Relaxed crystal structures

LiSr2SbTe (P63/mmc), relaxed in r2SCAN+rVV10:
{"group": "P6_3/mmc", "cell": {"a": 4.751, "c": 16.126}, "sites": [["Te", "2a", 0, 0, 0], ["Sr", "4f", "1/3", "2/3", 0.1173], ["Li", "2b", 0, 0, 0.25], ["Sb", "2d", "1/3", "2/3", 0.75]]}

KBa7Sb3Te3 (R3), relaxed in r2SCAN+rVV10:
{"group": "R3", "cell": {"a": 14.705, "c": 9.09}, "sites": [["K", "3a", 0, 0, 0.15], ["Ba", "3a", 0, 0, 0.6344], ["Ba", "9b", 0.8716, 0.2641, 0.6267], ["Ba", "9b", 0.3806, 0.2643, 0.1249], ["Sb", "9b", 0.83, 0.0457, 0.4302], ["Te", "9b", 0.2107, 0.0423, 0.9195]]}

Ba4Sb2Te (Pnma), relaxed in r2SCAN+rVV10:
{"group": "Pnma", "cell": {"a": 14.028, "b": 5.099, "c": 17.377}, "sites": [["Te", "4c", 0.7343, 0.25, 0.6503], ["Sb", "4c", 0.4411, 0.25, 0.1093], ["Sb", "4c", 0.3886, 0.25, 0.6023], ["Ba", "4c", 0.2324, 0.25, 0.2004], ["Ba", "4c", 0.1569, 0.25, 0.4922], ["Ba", "4c", 0.4793, 0.25, 0.7882], ["Ba", "4c", 0.4371, 0.25, 0.4101]]}
